Relaxed crystal structures

LiCu3Ti2O6 (P63/mcm), relaxed in r2SCAN+U:
{"group": "P6_3/mcm", "cell": {"a": 5.183, "c": 11.495}, "sites": [["Li", "2b", 0, 0, 0], ["Ti", "4d", "1/3", "2/3", 0], ["Cu", "6g", 0.3444, 0, 0.25], ["O", "12k", 0.3568, 0, 0.0897]]}

Na5Cu3Ti4O12 (C2/m), relaxed in r2SCAN+U:
{"group": "C2/m", "cell": {"a": 5.327, "b": 9.244, "c": 11.129, "beta": 89.76}, "sites": [["Na", "2a", 0, 0, 0], ["Na", "4g", 0, 0.3441, 0], ["Na", "4i", 0.6669, 0, 0.2616], ["Ti", "8j", 0.6668, 0.333, 0.2375], ["Cu", "2c", 0, 0, 0.5], ["Cu", "4h", 0, 0.3046, 0.5], ["O", "4i", 0.0595, 0, 0.3362], ["O", "8j", 0.9719, 0.304, 0.3353], ["O", "4i", 0.2954, 0, 0.1417], ["O", "8j", 0.3553, 0.3129, 0.1419]]}

Na5Cu3Ti4O12 (C2/m), relaxed in r2SCANh:
{"group": "C2/m", "cell": {"a": 5.307, "b": 9.204, "c": 11.074, "beta": 89.72}, "sites": [["Na", "2a", 0, 0, 0], ["Na", "4g", 0, 0.3443, 0], ["Na", "4i", 0.667, 0, 0.2615], ["Ti", "8j", 0.6669, 0.3329, 0.238], ["Cu", "2c", 0, 0, 0.5], ["Cu", "4h", 0, 0.3073, 0.5], ["O", "4i", 0.0597, 0, 0.337], ["O", "8j", 0.9715, 0.304, 0.3361], ["O", "4i", 0.2949, 0, 0.142], ["O", "8j", 0.3558, 0.3126, 0.1424]]}

Na3Li2Cu3Ti4O12 (C2/m), relaxed in r2SCAN+U:
{"group": "C2/m", "cell": {"a": 5.199, "b": 9.003, "c": 11.064, "beta": 89.99}, "sites": [["Na", "2a", 0, 0, 0], ["Na", "4g", 0, 0.3437, 0], ["Li", "4i", 0.6673, 0, 0.2561], ["Ti", "8j", 0.6666, 0.3329, 0.2394], ["Cu", "2c", 0, 0, 0.5], ["Cu", "4h", 0, 0.3267, 0.5], ["O", "4i", 0.0253, 0, 0.3336], ["O", "8j", 0.9889, 0.3216, 0.3335], ["O", "4i", 0.3042, 0, 0.1432], ["O", "8j", 0.3499, 0.3178, 0.1429]]}

Na3Li2Cu3Ti4O12 (C2/m), relaxed in r2SCANh:
{"group": "C2/m", "cell": {"a": 5.18, "b": 8.967, "c": 11.01, "beta": 89.97}, "sites": [["Na", "2a", 0, 0, 0], ["Na", "4g", 0, 0.3438, 0], ["Li", "4i", 0.6666, 0, 0.2559], ["Ti", "8j", 0.6663, 0.3329, 0.2398], ["Cu", "2c", 0, 0, 0.5], ["Cu", "4h", 0, 0.3269, 0.5], ["O", "4i", 0.0257, 0, 0.3344], ["O", "8j", 0.9882, 0.3214, 0.3342], ["O", "4i", 0.3037, 0, 0.1436], ["O", "8j", 0.3499, 0.3176, 0.1434]]}

K3Li2Cu3Ti4O12 (C2/m), relaxed in r2SCAN+U:
{"group": "C2/m", "cell": {"a": 5.267, "b": 9.148, "c": 11.771, "beta": 90.19}, "sites": [["K", "2a", 0, 0, 0], ["K", "4g", 0, 0.3428, 0], ["Li", "4i", 0.6645, 0, 0.2755], ["Ti", "8j", 0.6663, 0.3334, 0.2558], ["Cu", "2c", 0, 0, 0.5], ["Cu", "4h", 0, 0.3224, 0.5], ["O", "4i", 0.0258, 0, 0.3437], ["O", "8j", 0.988, 0.32, 0.3436], ["O", "4i", 0.2987, 0, 0.1675], ["O", "8j", 0.3525, 0.3145, 0.165]]}

Na3Li2Cu3Ti4O12 (P-1), relaxed in r2SCAN+U:
{"group": "P-1", "cell": {"a": 5.198, "b": 5.2, "c": 11.462, "alpha": 76.95, "beta": 89.95, "gamma": 120}, "sites": [["Na", "1a", 0, 0, 0], ["Na", "2i", 0.3439, 0.6878, 0], ["Li", "2i", 0.5806, 0.8295, 0.2566], ["Ti", "2i", 0.919, 0.5069, 0.2392], ["Ti", "2i", 0.2532, 0.1753, 0.2395], ["Cu", "1f", 0.5, 0, 0.5], ["Cu", "2i", 0.1519, 0.3259, 0.5002], ["O", "2i", 0.2564, 0.9047, 0.1434], ["O", "2i", 0.6196, 0.5403, 0.1427], ["O", "2i", 0.9842, 0.2698, 0.1429], ["O", "2i", 0.9122, 0.7783, 0.3332], ["O", "2i", 0.1989, 0.4212, 0.3336], ["O", "2i", 0.5556, 0.1362, 0.3338]]}

Na3Li2Cu3Ti4O12 (P-62m), relaxed in r2SCAN+U:
{"group": "P-62m", "cell": {"a": 5.194, "c": 11.102}, "sites": [["Na", "3f", 0.3144, 0, 0], ["Li", "2e", 0, 0, 0.26], ["Ti", "4h", "1/3", "2/3", 0.2396], ["Cu", "3g", 0.3502, 0, 0.5], ["O", "6i", 0.3566, 0, 0.3338], ["O", "6i", 0.635, 0, 0.1437]]}
